Relaxed surfaces of Ni5AlP (P4/mmm)

Miller indices refer to the conventional cell with roughly a = 3.6 Å, c = 6.2 Å. A slab's termination, or an adsorbate's site, needn't be the most stable one. Unless it was free, the lattice is the bulk crystal's, which may come from another functional.

A (112) slab (5 Al, 25 Ni and 5 P atoms), relaxed in RPBE:
35
Lattice="5.1452 0 0 0 8.1118 0 0 0 22.2399" pbc="T T F"
P 2.573 0.805 7.088
Ni 1.28 2.674 7.062
Ni 3.865 2.674 7.062
Ni 0 4.82 7.219
Al 2.573 4.84 7.161
Ni 1.317 7.05 7.326
Ni 3.829 7.05 7.326
Ni 1.29 0.993 8.954
Ni 3.855 0.993 8.954
P 0 7.283 9.094
Al 0 3.202 9.163
Ni 2.573 3.207 9.165
Ni 1.286 5.428 9.3
Ni 3.859 5.428 9.3
Ni 1.283 7.485 10.947
Ni 3.862 7.485 10.947
Ni 0 1.585 11.12
Al 2.573 1.585 11.12
P 2.573 5.641 11.12
Ni 1.283 3.797 11.293
Ni 3.862 3.797 11.293
Ni 1.286 5.854 12.94
Ni 3.859 5.854 12.94
P 0 3.999 13.146
Al 0 8.08 13.077
Ni 2.573 8.074 13.075
Ni 1.29 2.177 13.286
Ni 3.855 2.177 13.286
Ni 1.317 4.232 14.914
Ni 3.829 4.232 14.914
Ni 0 6.462 15.021
Al 2.573 6.441 15.079
Ni 1.28 0.496 15.178
Ni 3.865 0.496 15.178
P 2.573 2.364 15.152

A (112) slab with C added as an adsorbate (10 Al, 1 C, 50 Ni and 10 P atoms), relaxed in RPBE with the first 38 atoms held:
71
Lattice="5.1452 8.1118 0 -5.1452 8.1118 0 0 0 22.2399" pbc="T T F"
Ni -1.28 2.674 5.812
Ni 1.28 2.674 5.812
P -2.573 8.917 5.838
P 2.573 8.917 5.838
Ni -1.28 10.786 5.812
Ni 1.28 10.786 5.812
Al -2.573 4.84 5.911
Al 2.573 4.84 5.911
Ni 0 4.82 5.969
Ni 0 12.932 5.969
Ni -3.829 7.05 6.076
Ni -1.317 7.05 6.076
Ni 1.317 7.05 6.076
Ni 3.829 7.05 6.076
Ni -3.855 9.105 7.704
Ni -1.29 9.105 7.704
Ni 1.29 9.105 7.704
Ni 3.855 9.105 7.704
P 0 7.283 7.844
P 0 15.395 7.844
Al 0 3.202 7.913
Ni -2.573 11.319 7.915
Al 0 11.313 7.913
Ni 2.573 11.319 7.915
Ni -1.286 5.428 8.05
Ni 1.286 5.428 8.05
Ni -1.286 13.539 8.05
Ni 1.286 13.539 8.05
Ni -3.862 7.485 9.697
Ni -1.283 7.485 9.697
Ni 1.283 7.485 9.697
Ni 3.862 7.485 9.697
Ni 0 1.585 9.87
P -2.573 5.641 9.87
P 2.573 5.641 9.87
Al -2.573 9.697 9.87
Ni 0 9.697 9.87
Al 2.573 9.697 9.87
Ni -1.285 3.803 10.042
Ni 1.285 3.803 10.042
Ni -1.285 11.898 10.049
Ni 1.285 11.898 10.049
Ni -1.283 5.875 11.704
Ni 1.283 5.875 11.704
Ni -1.281 13.953 11.676
Ni 1.281 13.953 11.676
Ni -2.571 8.072 11.831
Al 0 8.085 11.809
Ni 2.571 8.072 11.831
Al 0 16.189 11.824
P 0 4.007 11.878
P 0 12.086 11.892
Ni -1.289 2.186 12.037
Ni 1.289 2.186 12.037
Ni -1.301 10.262 12.066
Ni 1.301 10.262 12.066
Ni -1.308 4.251 13.659
Ni 1.308 4.251 13.659
Ni -1.31 12.337 13.667
Ni 1.31 12.337 13.667
Al -2.638 6.417 13.803
Al 2.638 6.417 13.803
Ni 0 14.571 13.773
Ni 0 6.425 13.887
Ni -3.881 8.616 13.926
Ni 3.881 8.616 13.926
P -2.62 10.507 13.927
P 2.62 10.507 13.927
Ni -1.342 8.61 14.01
Ni 1.342 8.61 14.01
C 0 7.883 14.903

A (112) slab with C added as an adsorbate (10 Al, 1 C, 50 Ni and 10 P atoms), relaxed in RPBE with the first 38 atoms held:
71
Lattice="5.1452 8.1118 0 -5.1452 8.1118 0 0 0 22.2399" pbc="T T F"
Ni -1.28 2.674 5.812
Ni 1.28 2.674 5.812
P -2.573 8.917 5.838
P 2.573 8.917 5.838
Ni -1.28 10.786 5.812
Ni 1.28 10.786 5.812
Al -2.573 4.84 5.911
Al 2.573 4.84 5.911
Ni 0 4.82 5.969
Ni 0 12.932 5.969
Ni -3.829 7.05 6.076
Ni -1.317 7.05 6.076
Ni 1.317 7.05 6.076
Ni 3.829 7.05 6.076
Ni -3.855 9.105 7.704
Ni -1.29 9.105 7.704
Ni 1.29 9.105 7.704
Ni 3.855 9.105 7.704
P 0 7.283 7.844
P 0 15.395 7.844
Al 0 3.202 7.913
Ni -2.573 11.319 7.915
Al 0 11.313 7.913
Ni 2.573 11.319 7.915
Ni -1.286 5.428 8.05
Ni 1.286 5.428 8.05
Ni -1.286 13.539 8.05
Ni 1.286 13.539 8.05
Ni -3.862 7.485 9.697
Ni -1.283 7.485 9.697
Ni 1.283 7.485 9.697
Ni 3.862 7.485 9.697
Ni 0 1.585 9.87
P -2.573 5.641 9.87
P 2.573 5.641 9.87
Al -2.573 9.697 9.87
Ni 0 9.697 9.87
Al 2.573 9.697 9.87
Ni -1.292 3.796 10.031
Ni 1.292 3.796 10.031
Ni -1.282 11.907 10.046
Ni 1.282 11.907 10.046
Ni -1.281 5.839 11.714
Ni 1.281 5.839 11.714
Ni -1.287 13.964 11.687
Ni 1.287 13.964 11.687
Ni -2.574 8.073 11.819
Al 0 8.073 11.818
Ni 2.574 8.073 11.819
Al 0 16.192 11.827
P 0 3.984 11.852
P 0 12.106 11.897
Ni -1.286 10.274 12.035
Ni 1.286 10.275 12.035
Ni -1.3 2.193 12.051
Ni 1.3 2.193 12.051
Ni -1.341 12.331 13.655
Ni 1.341 12.331 13.655
Ni -1.273 4.205 13.785
Ni 1.272 4.205 13.785
Al -2.61 6.453 13.823
Al 2.61 6.453 13.823
Ni 0 14.561 13.774
Ni 0 6.424 13.934
Ni -3.873 8.602 13.926
Ni -1.265 8.567 13.928
Ni 1.265 8.567 13.928
Ni 3.873 8.602 13.926
P -2.535 10.427 13.919
P 2.535 10.427 13.919
C 0 4.93 14.866

A (112) slab with O added as an adsorbate (10 Al, 50 Ni, 1 O and 10 P atoms), relaxed in RPBE with the first 38 atoms held:
71
Lattice="5.1452 8.1118 0 -5.1452 8.1118 0 0 0 22.2399" pbc="T T F"
Ni -1.28 2.674 5.812
Ni 1.28 2.674 5.812
P -2.573 8.917 5.838
P 2.573 8.917 5.838
Ni -1.28 10.786 5.812
Ni 1.28 10.786 5.812
Al -2.573 4.84 5.911
Al 2.573 4.84 5.911
Ni 0 4.82 5.969
Ni 0 12.932 5.969
Ni -3.829 7.05 6.076
Ni -1.317 7.05 6.076
Ni 1.317 7.05 6.076
Ni 3.829 7.05 6.076
Ni -3.855 9.105 7.704
Ni -1.29 9.105 7.704
Ni 1.29 9.105 7.704
Ni 3.855 9.105 7.704
P 0 7.283 7.844
P 0 15.395 7.844
Al 0 3.202 7.913
Ni -2.573 11.319 7.915
Al 0 11.313 7.913
Ni 2.573 11.319 7.915
Ni -1.286 5.428 8.05
Ni 1.286 5.428 8.05
Ni -1.286 13.539 8.05
Ni 1.286 13.539 8.05
Ni -3.862 7.485 9.697
Ni -1.283 7.485 9.697
Ni 1.283 7.485 9.697
Ni 3.862 7.485 9.697
Ni 0 1.585 9.87
P -2.573 5.641 9.87
P 2.573 5.641 9.87
Al -2.573 9.697 9.87
Ni 0 9.697 9.87
Al 2.573 9.697 9.87
Ni -1.281 3.8 10.04
Ni 1.29 3.788 10.048
Ni -1.281 11.918 10.037
Ni 1.288 11.91 10.037
Ni -1.294 5.85 11.699
Ni 1.28 5.85 11.673
Ni -1.274 13.976 11.704
Ni 1.303 13.972 11.718
Ni -2.571 8.069 11.85
Al -0.006 8.079 11.823
Ni 2.571 8.07 11.814
Al 0.008 16.185 11.84
P -0.002 3.995 11.886
P 0.005 12.118 11.879
Ni -1.291 2.171 12.023
Ni 1.282 2.158 12.049
Ni -1.294 10.306 12.022
Ni 1.289 10.278 12.019
Ni 1.302 12.287 13.645
Ni -1.307 4.215 13.668
Ni 1.311 4.243 13.655
Ni -1.316 12.355 13.652
Al 2.556 6.442 13.808
Ni 0.008 6.468 13.767
Al -2.49 6.386 13.923
Ni 1.274 8.61 13.923
Ni 3.828 8.628 13.913
Ni -1.234 8.662 13.919
P -2.568 10.502 13.884
P 2.571 10.474 13.892
Ni -0.04 14.563 13.853
Ni -3.837 8.663 13.991
O -3.801 7.062 14.997

A (112) slab with O added as an adsorbate (10 Al, 50 Ni, 1 O and 10 P atoms), relaxed in RPBE with the first 38 atoms held:
71
Lattice="5.1452 8.1118 0 -5.1452 8.1118 0 0 0 22.2399" pbc="T T F"
Ni -1.28 2.674 5.812
Ni 1.28 2.674 5.812
P -2.573 8.917 5.838
P 2.573 8.917 5.838
Ni -1.28 10.786 5.812
Ni 1.28 10.786 5.812
Al -2.573 4.84 5.911
Al 2.573 4.84 5.911
Ni 0 4.82 5.969
Ni 0 12.932 5.969
Ni -3.829 7.05 6.076
Ni -1.317 7.05 6.076
Ni 1.317 7.05 6.076
Ni 3.829 7.05 6.076
Ni -3.855 9.105 7.704
Ni -1.29 9.105 7.704
Ni 1.29 9.105 7.704
Ni 3.855 9.105 7.704
P 0 7.283 7.844
P 0 15.395 7.844
Al 0 3.202 7.913
Ni -2.573 11.319 7.915
Al 0 11.313 7.913
Ni 2.573 11.319 7.915
Ni -1.286 5.428 8.05
Ni 1.286 5.428 8.05
Ni -1.286 13.539 8.05
Ni 1.286 13.539 8.05
Ni -3.862 7.485 9.697
Ni -1.283 7.485 9.697
Ni 1.283 7.485 9.697
Ni 3.862 7.485 9.697
Ni 0 1.585 9.87
P -2.573 5.641 9.87
P 2.573 5.641 9.87
Al -2.573 9.697 9.87
Ni 0 9.697 9.87
Al 2.573 9.697 9.87
Ni -1.28 3.806 10.045
Ni 1.282 3.802 10.046
Ni -1.287 11.905 10.041
Ni 1.287 11.905 10.035
Ni 1.296 5.848 11.708
Ni -1.291 5.873 11.701
Ni -1.302 13.954 11.71
Ni 1.276 13.959 11.676
Ni -2.599 8.083 11.813
Al 0.004 8.057 11.826
Ni 2.574 8.062 11.848
Al -0.006 16.195 11.827
P -0.004 4.013 11.902
P 0.002 12.101 11.876
Ni -1.294 2.183 12.021
Ni -1.28 10.264 12.023
Ni 1.291 10.284 12.015
Ni 1.289 2.215 12.071
Ni -1.365 4.209 13.636
Ni -1.284 12.291 13.649
Ni 1.296 12.34 13.662
Ni 1.315 4.173 13.759
Al -2.596 6.43 13.816
Ni 0.013 14.579 13.765
Ni -0.026 6.405 13.854
Al 2.691 6.506 13.922
Ni -3.872 8.599 13.935
Ni -1.279 8.555 13.899
Ni 1.251 8.663 13.914
Ni 3.891 8.652 13.939
P -2.538 10.422 13.898
P 2.557 10.474 13.891
O 1.382 5.722 14.904

A (001) slab (4 Al, 20 Ni and 4 P atoms), relaxed in RPBE:
28
Lattice="5.1452 0 0 0 5.1452 0 0 0 26.5225" pbc="T T F"
P 0 0 7.355
Ni 1.354 1.354 8.352
Ni 3.791 1.354 8.352
Ni 1.354 3.791 8.352
Ni 3.791 3.791 8.352
Ni 0 0 10.075
Al 2.573 0 10.115
Al 0 2.573 10.115
Ni 2.573 2.573 10.161
Ni 1.272 1.272 11.934
Ni 3.873 1.272 11.934
Ni 1.272 3.873 11.934
Ni 3.873 3.873 11.934
P 2.573 2.573 13.218
P 0 0 13.305
Ni 1.3 1.3 14.588
Ni 3.845 1.3 14.588
Ni 1.3 3.845 14.588
Ni 3.845 3.845 14.588
Ni 0 0 16.361
Al 2.573 0 16.407
Al 0 2.573 16.407
Ni 2.573 2.573 16.448
Ni 1.218 1.218 18.171
Ni 3.927 1.218 18.171
Ni 1.218 3.927 18.171
Ni 3.927 3.927 18.171
P 2.573 2.573 19.167

A (001) slab with C added as an adsorbate (8 Al, 1 C, 40 Ni and 8 P atoms), relaxed in RPBE with the first 30 atoms held:
57
Lattice="5.1452 5.1452 0 -5.1452 5.1452 0 0 0 26.5225" pbc="T T F"
P 0 0 6.105
P 0 5.145 6.105
Ni -1.354 1.354 7.102
Ni 1.354 1.354 7.102
Ni -3.791 3.791 7.102
Ni -1.354 3.791 7.102
Ni 1.354 3.791 7.102
Ni 3.791 3.791 7.102
Ni -1.354 6.5 7.102
Ni 1.354 6.5 7.102
Ni 0 0 8.825
Ni 0 5.145 8.825
Ni -2.573 2.573 8.911
Al 0 2.573 8.865
Ni 2.573 2.573 8.911
Al -2.573 5.145 8.865
Al 2.573 5.145 8.865
Al 0 7.718 8.865
Ni -1.272 1.272 10.684
Ni 1.272 1.272 10.684
Ni -3.873 3.873 10.684
Ni -1.272 3.873 10.684
Ni 1.272 3.873 10.684
Ni 3.873 3.873 10.684
Ni -1.272 6.418 10.684
Ni 1.272 6.418 10.684
P -2.573 2.573 11.968
P 2.573 2.573 11.968
P 0 0 12.055
P 0 5.145 12.055
Ni -1.294 1.294 13.35
Ni 1.294 1.294 13.35
Ni -1.3 3.845 13.331
Ni 1.3 3.845 13.331
Ni -3.852 3.852 13.35
Ni 3.852 3.852 13.35
Ni -1.3 6.445 13.331
Ni 1.3 6.445 13.331
Ni 0 0 15.14
Ni 0 5.145 15.146
Ni -2.573 2.573 15.156
Al 0 2.622 15.159
Ni 2.573 2.573 15.156
Al -2.523 5.145 15.159
Al 2.523 5.145 15.159
Al 0 7.669 15.159
Ni -1.289 1.289 16.936
Ni 1.289 1.289 16.936
Ni -3.857 3.857 16.936
Ni -1.26 3.885 16.942
Ni 1.26 3.885 16.942
Ni 3.857 3.857 16.936
Ni -1.26 6.405 16.942
Ni 1.26 6.405 16.942
C 0 0 17.141
P -2.573 2.573 18.147
P 2.573 2.573 18.147

A (001) slab with O added as an adsorbate (8 Al, 40 Ni, 1 O and 8 P atoms), relaxed in RPBE with the first 30 atoms held:
57
Lattice="5.1452 5.1452 0 -5.1452 5.1452 0 0 0 26.5225" pbc="T T F"
P 0 0 6.105
P 0 5.145 6.105
Ni -1.354 1.354 7.102
Ni 1.354 1.354 7.102
Ni -3.791 3.791 7.102
Ni -1.354 3.791 7.102
Ni 1.354 3.791 7.102
Ni 3.791 3.791 7.102
Ni -1.354 6.5 7.102
Ni 1.354 6.5 7.102
Ni 0 0 8.825
Ni 0 5.145 8.825
Ni -2.573 2.573 8.911
Al 0 2.573 8.865
Ni 2.573 2.573 8.911
Al -2.573 5.145 8.865
Al 2.573 5.145 8.865
Al 0 7.718 8.865
Ni -1.272 1.272 10.684
Ni 1.272 1.272 10.684
Ni -3.873 3.873 10.684
Ni -1.272 3.873 10.684
Ni 1.272 3.873 10.684
Ni 3.873 3.873 10.684
Ni -1.272 6.418 10.684
Ni 1.272 6.418 10.684
P -2.573 2.573 11.968
P 2.573 2.573 11.968
P 0 0 12.055
P 0 5.145 12.055
Ni -1.304 1.304 13.342
Ni 1.304 1.304 13.342
Ni -3.841 3.841 13.342
Ni -1.299 3.846 13.34
Ni 1.299 3.846 13.34
Ni 3.841 3.841 13.342
Ni -1.299 6.444 13.34
Ni 1.299 6.444 13.34
Ni 0 0 15.039
Ni 0 5.145 15.121
Ni -2.573 2.573 15.213
Al 0 2.583 15.157
Ni 2.573 2.573 15.213
Al -2.562 5.145 15.157
Al 2.562 5.145 15.157
Al 0 7.707 15.157
Ni -1.234 3.911 16.92
Ni 1.234 3.911 16.92
Ni -1.234 6.379 16.92
Ni 1.234 6.379 16.92
Ni -1.23 1.23 16.954
Ni 1.23 1.23 16.954
Ni -3.915 3.915 16.954
Ni 3.915 3.915 16.954
O 0 0 17.807
P -2.573 2.573 17.988
P 2.573 2.573 17.988

A (001) slab with O added as an adsorbate (8 Al, 40 Ni, 1 O and 8 P atoms), relaxed in RPBE with the first 30 atoms held:
57
Lattice="5.1452 5.1452 0 -5.1452 5.1452 0 0 0 26.5225" pbc="T T F"
P 0 0 6.105
P 0 5.145 6.105
Ni -1.354 1.354 7.102
Ni 1.354 1.354 7.102
Ni -3.791 3.791 7.102
Ni -1.354 3.791 7.102
Ni 1.354 3.791 7.102
Ni 3.791 3.791 7.102
Ni -1.354 6.5 7.102
Ni 1.354 6.5 7.102
Ni 0 0 8.825
Ni 0 5.145 8.825
Ni -2.573 2.573 8.911
Al 0 2.573 8.865
Ni 2.573 2.573 8.911
Al -2.573 5.145 8.865
Al 2.573 5.145 8.865
Al 0 7.718 8.865
Ni -1.272 1.272 10.684
Ni 1.272 1.272 10.684
Ni -3.873 3.873 10.684
Ni -1.272 3.873 10.684
Ni 1.272 3.873 10.684
Ni 3.873 3.873 10.684
Ni -1.272 6.418 10.684
Ni 1.272 6.418 10.684
P -2.573 2.573 11.968
P 2.573 2.573 11.968
P 0 0 12.055
P 0 5.145 12.055
Ni -1.302 1.302 13.341
Ni 1.297 1.297 13.337
Ni -3.843 3.843 13.341
Ni -1.302 3.843 13.341
Ni 1.297 3.849 13.337
Ni 3.849 3.848 13.337
Ni -1.297 6.442 13.337
Ni 1.302 6.447 13.341
Ni 0 0 15.121
Ni 0 5.145 15.121
Ni -2.573 2.573 15.23
Al -0.011 2.573 15.153
Ni 2.573 2.573 15.151
Al -2.572 5.134 15.154
Al 2.573 5.156 15.154
Al 0.011 7.718 15.154
Ni -1.185 1.185 16.935
Ni 1.271 1.271 16.896
Ni 1.271 3.874 16.896
Ni 3.873 3.873 16.897
Ni -3.96 3.96 16.935
Ni -1.185 3.96 16.935
Ni 1.185 6.331 16.935
Ni -1.272 6.417 16.897
P -2.572 2.573 17.831
P 2.571 2.573 18.102
O 2.566 2.573 19.611
